Relaxed structures from a DFT study of these cases:
- a 2-atom Ir cluster on monolayer h-BN
- a single Ir adatom on monolayer h-BN
- a 3-atom Ir cluster on monolayer h-BN
- a 4-atom Ir cluster on monolayer h-BN
- a 5-atom Ir cluster on monolayer h-BN
- a 6-atom Ir cluster on monolayer h-BN

They can include metastable forms and reference structures, such as a clean host or a free molecule. Learned potentials proposed many of the starting structures, and made any amorphous part.

A slab (B25Ir5N25, net moment 1 μB), relaxed in PBEsol:
55
Lattice="12.5185 0 0 6.2592 10.8413 0 0 0 18.5311" pbc="T T F"
N 3.744 0.705 1.522
B 5.006 0 1.64
N 6.251 0.737 1.713
N 11.269 9.389 1.748
B 10.016 8.667 1.824
N 8.757 9.376 1.845
B 3.757 2.113 1.918
B 6.274 2.157 1.917
N 2.502 2.897 1.944
N 10.014 7.222 1.906
N 8.771 0.734 2.046
B 8.77 2.171 2.018
N 7.515 2.891 1.995
N 10.021 2.894 2.028
N 12.518 2.898 2.049
B 7.514 4.333 2.033
B 10.016 4.338 2.003
B 12.517 4.345 2.014
B 15.024 4.342 2.004
N 3.757 5.063 2.048
N 8.764 5.057 2.007
N 11.267 5.06 1.988
N 13.771 5.062 2.019
B 8.764 6.502 1.97
B 11.264 6.504 1.957
B 13.766 6.508 2.04
N 7.51 7.224 2.003
N 12.515 7.226 1.998
B 7.517 8.668 1.993
B 12.496 8.669 1.98
B 8.81 10.827 1.963
B 7.475 0.041 2.13
B 10.006 0.009 2.117
N 11.268 0.726 2.128
B 11.265 2.173 2.075
B 13.766 2.197 2.063
N 5.013 2.888 2.061
B 5.009 4.346 2.078
N 6.26 5.059 2.07
B 3.757 6.507 2.081
B 6.261 6.505 2.064
N 5.008 7.229 2.103
N 15.022 7.226 2.079
B 5.008 8.673 2.134
B 15.03 8.665 2.116
N 6.262 9.397 2.114
N 13.766 9.39 2.109
N 1.259 0.731 2.194
N 16.273 9.398 2.16
B 18.762 10.835 2.162
Ir 4.039 1.94 4.09
Ir 2.202 0.494 4.201
Ir 13.54 10.172 4.217
Ir 5.383 0.236 4.997
Ir 9.766 9.814 5.324

A slab (B25Ir5N25, net moment 1 μB), relaxed in rev-vdW-DF2:
55
Lattice="12.5465 0 0 6.2732 10.8656 0 0 0 18.5725" pbc="T T F"
N 3.767 0.727 1.696
B 5.021 0.007 1.763
N 6.273 0.732 1.843
N 5.022 2.906 1.815
N 10.038 7.236 1.841
B 10.034 8.687 1.799
N 8.774 9.402 1.775
N 11.296 9.413 1.792
B 3.775 2.162 1.867
B 6.276 2.175 1.855
N 7.531 2.899 1.943
B 5.02 4.348 1.9
B 7.529 4.346 1.927
N 6.273 5.073 1.915
N 8.784 5.069 1.932
B 8.783 6.516 1.88
B 11.287 6.516 1.942
N 7.525 7.241 1.899
B 7.534 8.689 1.918
B 8.784 2.179 2.048
N 2.513 2.896 2.014
B 2.512 4.346 2.019
B 10.038 4.347 2
N 3.764 5.072 1.974
N 11.293 5.069 2.004
B 3.765 6.517 2.042
B 6.274 6.519 1.954
N 5.017 7.245 2.038
N 12.541 7.241 2.011
B 12.514 8.684 2.023
N 8.786 0.734 2.127
N 10.041 2.899 2.074
N 12.549 2.9 2.149
B 12.546 4.35 2.074
N 13.802 5.071 2.065
B 13.795 6.518 2.07
N 15.054 7.242 2.104
B 5.02 8.689 2.123
N 6.275 9.416 2.099
B 8.831 10.844 2.058
B 7.504 0.037 2.181
B 10.03 0.008 2.188
N 11.291 0.725 2.203
B 11.291 2.177 2.156
B 13.807 2.194 2.163
B 15.063 8.678 2.19
N 13.784 9.415 2.239
N 16.306 9.416 2.21
B 18.806 10.857 2.209
N 1.261 0.724 2.28
Ir 2.221 0.16 4.272
Ir 13.727 9.97 4.409
Ir 4.11 1.48 4.731
Ir 9.692 9.183 5.041
Ir 11.631 10.43 5.131

A slab (B25Ir5N25, net moment 3 μB), relaxed in PBEsol:
55
Lattice="12.5185 0 0 6.2592 10.8413 0 0 0 18.5311" pbc="T T F"
N 5.008 2.861 1.585
N 2.483 2.904 1.833
N 7.532 2.904 1.833
B 5.008 4.28 1.849
B 8.768 2.177 1.901
B 11.267 2.171 1.921
B 13.765 2.177 1.901
N 10.019 2.895 1.903
N 12.514 2.895 1.902
B 7.531 4.334 1.932
B 10.019 4.34 1.939
B 12.515 4.34 1.939
B 15.002 4.334 1.931
B 10.019 0.002 2.002
B 12.515 0.002 2.001
N 1.246 0.725 1.986
N 8.769 0.725 1.986
N 11.267 0.725 1.959
B 3.768 2.208 1.991
B 6.247 2.208 1.992
N 3.756 5.064 1.97
N 6.259 5.064 1.971
N 8.769 5.066 1.963
N 11.267 5.063 1.969
N 13.764 5.066 1.962
B 6.26 6.515 2.041
B 8.764 6.506 2.04
B 11.267 6.504 2.045
B 13.77 6.506 2.04
B 16.273 6.515 2.041
N 5.008 7.238 2.031
B 17.526 8.681 2.05
N 3.742 0.71 2.118
N 6.273 0.71 2.118
N 7.512 7.228 2.065
N 10.014 7.226 2.077
N 12.519 7.226 2.077
N 15.022 7.228 2.065
B 7.506 8.67 2.079
B 10.011 8.666 2.124
B 12.523 8.666 2.125
B 15.028 8.67 2.08
N 6.259 9.399 2.051
N 8.758 9.389 2.107
N 13.775 9.389 2.108
N 16.274 9.399 2.051
B 8.737 10.826 2.087
B 13.796 10.826 2.088
N 11.267 9.383 2.159
B 11.267 10.815 2.183
Ir 5.006 4.771 3.925
Ir 3.833 1.608 4.134
Ir 6.18 1.608 4.135
Ir 3.782 3.458 5.546
Ir 6.231 3.458 5.545

A slab (B25Ir5N25, net moment 3 μB), relaxed in rev-vdW-DF2:
55
Lattice="12.5465 0 0 6.2732 10.8656 0 0 0 18.5725" pbc="T T F"
N 5.019 2.871 1.645
B 8.787 2.182 1.918
B 11.292 2.176 1.937
B 13.797 2.182 1.917
N 2.49 2.91 1.86
N 7.547 2.91 1.86
N 10.041 2.901 1.921
N 12.542 2.901 1.92
B 5.019 4.296 1.897
B 7.547 4.345 1.947
B 15.036 4.344 1.947
B 10.041 0.002 2.003
B 12.543 0.002 2.003
N 1.25 0.726 1.991
N 8.787 0.726 1.991
N 11.292 0.726 1.967
B 3.773 2.209 2.021
B 6.264 2.209 2.021
B 10.041 4.349 1.953
B 12.543 4.349 1.953
N 3.762 5.077 1.99
N 6.275 5.077 1.99
N 8.789 5.076 1.971
N 11.292 5.074 1.98
N 13.795 5.076 1.971
B 6.276 6.531 2.03
B 8.783 6.52 2.035
B 11.292 6.518 2.043
B 13.8 6.52 2.035
B 16.308 6.531 2.03
N 7.529 7.245 2.048
N 15.055 7.245 2.048
N 5.019 7.253 2.018
B 17.565 8.7 2.039
N 6.273 9.42 2.042
N 16.311 9.42 2.042
N 3.752 0.71 2.135
N 6.285 0.71 2.135
N 10.037 7.242 2.069
N 12.547 7.242 2.069
B 7.523 8.69 2.064
B 10.033 8.685 2.107
B 12.551 8.685 2.108
B 15.061 8.69 2.064
N 8.778 9.41 2.091
N 11.292 9.404 2.135
N 13.806 9.41 2.092
B 8.758 10.85 2.083
B 13.826 10.85 2.084
B 11.292 10.837 2.17
Ir 5.018 4.788 4.009
Ir 3.836 1.601 4.204
Ir 6.2 1.601 4.204
Ir 3.78 3.46 5.628
Ir 6.256 3.46 5.628

A slab (B25Ir6N25, net moment 6 μB), relaxed in r2SCAN+rVV10:
56
Lattice="12.4975 0 0 6.2488 10.8232 0 0 0 18.5" pbc="T T F"
B 4.999 0 1.51
N 3.734 0.71 1.557
N 6.247 0.74 1.556
N 11.265 9.372 1.557
B 2.493 0.002 1.748
B 6.253 2.169 1.745
B 12.499 8.652 1.747
N 5.008 2.898 1.786
N 8.734 9.383 1.79
N 13.753 9.366 1.789
N 1.244 0.723 1.948
B 3.784 2.115 1.948
N 7.503 2.89 1.945
N 12.499 7.21 1.947
B 10.024 8.713 1.95
B 13.687 10.818 1.948
B 12.493 0 2.035
B 5.007 4.326 1.956
B 7.501 4.333 2.032
N 6.254 5.055 1.998
B 3.751 6.491 2.042
B 6.251 6.497 2.041
B 13.749 6.49 2.034
N 4.999 7.215 2.03
N 14.998 7.209 2
B 7.498 8.667 1.958
B 14.99 8.653 1.958
B 17.494 8.659 2.043
N 6.243 9.383 2.001
B 1.244 2.149 2.131
B 8.737 2.178 2.129
N 3.754 5.045 2.066
B 11.264 6.497 2.129
N 7.501 7.222 2.067
N 16.24 9.379 2.068
N 8.721 0.717 2.208
N 11.239 0.719 2.158
B 11.243 2.162 2.205
N 2.517 2.866 2.208
N 9.992 2.888 2.211
N 12.499 2.88 2.212
B 2.509 4.33 2.156
B 9.998 4.335 2.203
B 12.502 4.326 2.205
N 13.753 5.045 2.157
N 8.751 5.059 2.155
N 11.252 5.055 2.211
B 8.743 6.502 2.155
N 10.007 7.241 2.208
B 16.242 10.815 2.157
Ir 7.49 0.184 4.256
Ir 3.592 2.07 4.254
Ir 10.157 8.573 4.255
Ir 5.625 1.317 5.263
Ir 12.069 9.624 5.264
Ir 9.792 10.712 5.261

A slab (B25Ir6N25, net moment 6 μB), relaxed in r2SCAN+rVV10:
56
Lattice="12.4975 0 0 6.2488 10.8232 0 0 0 18.5" pbc="T T F"
B 10 0.001 1.918
B 12.496 0.001 1.918
N 1.248 0.723 1.926
N 8.751 0.723 1.926
N 11.248 0.722 1.903
B 1.25 2.165 1.934
B 8.748 2.165 1.933
B 11.248 2.163 1.919
N 7.499 2.886 1.95
N 9.998 2.884 1.927
N 12.498 2.884 1.929
N 4.999 7.216 1.95
B 4.999 8.659 1.933
N 6.246 9.381 1.926
N 16.25 9.381 1.926
B 2.492 0.004 1.981
B 7.506 0.004 1.982
N 3.744 0.728 1.999
N 6.254 0.728 2
B 3.748 2.17 1.973
B 6.25 2.17 1.973
N 2.499 2.886 1.951
N 4.999 2.887 1.974
B 2.503 4.326 1.975
B 4.999 4.329 1.973
B 7.495 4.326 1.974
B 9.998 4.321 1.986
B 12.498 4.321 1.987
N 8.745 5.044 2.003
N 11.248 5.036 2.021
N 13.75 5.044 2.004
N 3.75 5.05 1.975
N 6.248 5.05 1.975
B 3.754 6.493 1.974
B 6.244 6.493 1.974
N 7.491 7.217 2.002
N 15.005 7.216 2.002
B 7.491 8.662 1.982
B 15.005 8.662 1.984
N 8.735 9.388 2.013
N 13.761 9.387 2.017
B 4.999 0.031 2.077
B 8.721 6.479 2.08
B 13.774 6.478 2.081
B 11.248 6.458 2.23
N 9.984 7.208 2.171
N 12.512 7.207 2.178
B 9.967 8.677 2.223
B 12.529 8.676 2.227
N 11.248 9.396 2.167
Ir 9.988 7.223 4.425
Ir 12.494 7.224 4.433
Ir 11.241 9.394 4.422
Ir 10.012 7.248 6.748
Ir 11.23 9.367 6.744
Ir 12.456 7.252 6.756

A slab (B25Ir6N25, net moment 6 μB), relaxed in PBEsol:
56
Lattice="12.5185 0 0 6.2592 10.8413 0 0 0 18.5311" pbc="T T F"
B 5.008 0 1.484
N 3.739 0.711 1.535
N 6.257 0.743 1.535
N 11.286 9.388 1.536
B 2.496 0.003 1.737
B 6.266 2.174 1.735
B 12.52 8.665 1.738
N 5.019 2.903 1.78
N 8.747 9.399 1.782
N 13.775 9.38 1.784
N 1.244 0.725 1.946
N 7.517 2.897 1.944
B 5.017 4.333 1.949
N 12.521 7.22 1.946
B 12.512 0.001 2.033
B 3.796 2.112 1.957
B 7.515 4.342 2.031
N 6.266 5.064 1.987
B 3.758 6.501 2.029
B 6.262 6.508 2.028
B 13.773 6.498 2.033
N 5.007 7.228 2.011
N 15.023 7.219 1.99
B 7.51 8.683 1.95
B 10.043 8.736 1.958
B 15.014 8.667 1.952
B 17.521 8.673 2.029
N 6.251 9.399 1.988
B 13.702 10.835 1.959
N 3.761 5.053 2.063
N 7.514 7.235 2.062
N 16.266 9.395 2.064
N 8.73 0.716 2.244
N 11.255 0.72 2.171
B 1.246 2.15 2.154
B 8.75 2.183 2.153
B 11.261 2.166 2.227
N 2.526 2.866 2.243
N 10.008 2.894 2.235
N 12.52 2.884 2.236
B 2.517 4.335 2.176
B 10.016 4.343 2.226
B 12.524 4.333 2.227
N 8.766 5.071 2.17
N 11.272 5.064 2.235
N 13.779 5.051 2.171
B 8.758 6.516 2.174
B 11.286 6.509 2.153
N 10.025 7.259 2.242
B 16.267 10.831 2.176
Ir 7.48 0.218 4.201
Ir 3.582 2.033 4.2
Ir 10.219 8.591 4.201
Ir 5.619 1.325 5.232
Ir 12.109 9.648 5.232
Ir 9.814 10.708 5.231

A slab (B25Ir6N25, net moment 6 μB), relaxed in rev-vdW-DF2:
56
Lattice="12.5465 0 0 6.2732 10.8656 0 0 0 18.5725" pbc="T T F"
B 5.019 0 1.542
N 3.75 0.713 1.591
N 6.271 0.742 1.591
N 11.308 9.411 1.591
B 2.503 0.002 1.766
B 6.278 2.178 1.767
N 5.027 2.908 1.81
B 12.548 8.686 1.766
N 8.769 9.419 1.809
N 13.806 9.404 1.809
B 12.543 0 2.039
N 1.25 0.726 1.958
B 3.795 2.129 1.963
N 7.532 2.901 1.957
B 5.026 4.344 1.964
B 7.53 4.349 2.039
N 6.278 5.074 2.004
B 3.765 6.517 2.041
B 6.274 6.522 2.042
B 13.803 6.516 2.039
N 5.019 7.244 2.028
N 12.548 7.239 1.957
N 15.057 7.238 2.003
B 7.527 8.7 1.964
B 10.06 8.741 1.963
B 15.05 8.688 1.964
B 17.563 8.692 2.042
N 6.268 9.419 2.004
B 13.748 10.861 1.963
B 1.249 2.159 2.133
B 8.773 2.186 2.133
N 3.768 5.066 2.065
B 11.308 6.521 2.133
N 7.53 7.249 2.066
N 16.305 9.416 2.065
N 8.759 0.72 2.206
N 11.284 0.722 2.159
B 11.288 2.171 2.206
N 2.525 2.88 2.207
N 10.032 2.899 2.211
N 12.547 2.892 2.211
B 2.518 4.348 2.157
B 12.551 4.344 2.206
B 10.037 4.351 2.206
N 8.784 5.078 2.159
N 11.296 5.074 2.211
N 13.807 5.066 2.158
B 8.777 6.526 2.157
N 10.045 7.266 2.206
B 16.307 10.857 2.157
Ir 7.511 0.185 4.294
Ir 3.615 2.066 4.294
Ir 10.208 8.617 4.295
Ir 5.656 1.333 5.318
Ir 12.13 9.65 5.319
Ir 9.82 10.751 5.317

A slab (B25Ir6N25, net moment 6 μB), relaxed in PBEsol:
56
Lattice="12.5185 0 0 6.2592 10.8413 0 0 0 18.5311" pbc="T T F"
B 10.017 0.001 1.899
B 12.517 0.001 1.899
N 1.249 0.725 1.914
N 8.766 0.725 1.914
N 11.267 0.723 1.879
B 1.252 2.168 1.924
B 8.763 2.168 1.924
B 11.267 2.166 1.898
N 10.014 2.888 1.912
N 12.519 2.888 1.912
B 5.008 8.673 1.926
N 6.256 9.397 1.915
N 16.277 9.397 1.915
B 2.496 0.005 1.986
B 7.519 0.005 1.985
N 3.749 0.73 2.018
N 6.265 0.73 2.018
B 3.754 2.174 1.986
B 6.261 2.174 1.986
N 2.503 2.891 1.954
N 5.007 2.892 1.99
N 7.511 2.891 1.954
B 2.508 4.332 1.985
B 5.008 4.337 1.988
B 7.507 4.332 1.985
B 10.014 4.327 1.982
B 12.519 4.327 1.982
N 11.267 5.04 2.02
N 3.757 5.059 1.99
N 6.258 5.059 1.99
N 8.76 5.05 2.016
N 13.774 5.05 2.016
B 3.761 6.504 1.987
B 6.254 6.504 1.987
N 5.008 7.228 1.956
N 7.501 7.229 2.019
N 15.032 7.229 2.018
B 7.503 8.678 1.986
B 15.031 8.678 1.985
N 8.746 9.406 2.025
N 13.787 9.406 2.025
B 5.008 0.033 2.101
B 8.735 6.488 2.1
B 13.799 6.488 2.1
B 11.267 6.465 2.244
N 10.001 7.219 2.158
N 12.533 7.219 2.159
B 9.981 8.693 2.246
B 12.553 8.693 2.246
N 11.267 9.413 2.162
Ir 10.017 7.224 4.361
Ir 12.517 7.224 4.362
Ir 11.267 9.39 4.366
Ir 10.046 7.236 6.691
Ir 12.486 7.236 6.691
Ir 11.267 9.349 6.695

A slab (B25Ir6N25, net moment 6 μB), relaxed in rev-vdW-DF2:
56
Lattice="12.5465 0 0 6.2732 10.8656 0 0 0 18.5725" pbc="T T F"
B 10.039 0.001 1.921
B 12.545 0.001 1.921
N 1.253 0.726 1.93
N 8.785 0.726 1.931
N 11.292 0.724 1.907
B 1.255 2.173 1.94
B 8.783 2.173 1.94
B 11.292 2.171 1.923
N 10.037 2.895 1.933
N 12.547 2.895 1.933
B 5.019 8.692 1.939
N 6.271 9.418 1.93
N 16.313 9.418 1.931
B 2.503 0.005 1.985
B 7.535 0.004 1.987
N 3.759 0.731 2.009
N 6.278 0.731 2.01
B 3.763 2.178 1.984
B 6.275 2.178 1.985
N 2.509 2.897 1.96
N 5.019 2.898 1.987
N 7.528 2.897 1.96
B 2.513 4.343 1.986
B 5.019 4.346 1.987
B 7.524 4.343 1.986
B 10.037 4.338 1.99
B 12.547 4.338 1.991
N 3.765 5.07 1.988
N 6.272 5.07 1.988
N 8.78 5.063 2.013
N 11.292 5.056 2.025
N 13.804 5.063 2.014
B 3.769 6.518 1.985
B 6.268 6.518 1.985
N 5.019 7.244 1.96
N 7.52 7.245 2.01
N 15.064 7.245 2.012
B 7.521 8.696 1.985
B 15.063 8.696 1.988
N 8.77 9.424 2.017
N 13.814 9.424 2.021
B 5.019 0.031 2.089
B 8.755 6.504 2.091
B 13.828 6.504 2.092
B 11.291 6.483 2.235
N 10.023 7.236 2.18
N 12.56 7.235 2.184
B 10.006 8.711 2.231
B 12.578 8.71 2.233
N 11.292 9.433 2.178
Ir 10.028 7.246 4.438
Ir 12.548 7.246 4.444
Ir 11.288 9.428 4.436
Ir 10.053 7.265 6.781
Ir 12.516 7.271 6.787
Ir 11.279 9.402 6.779
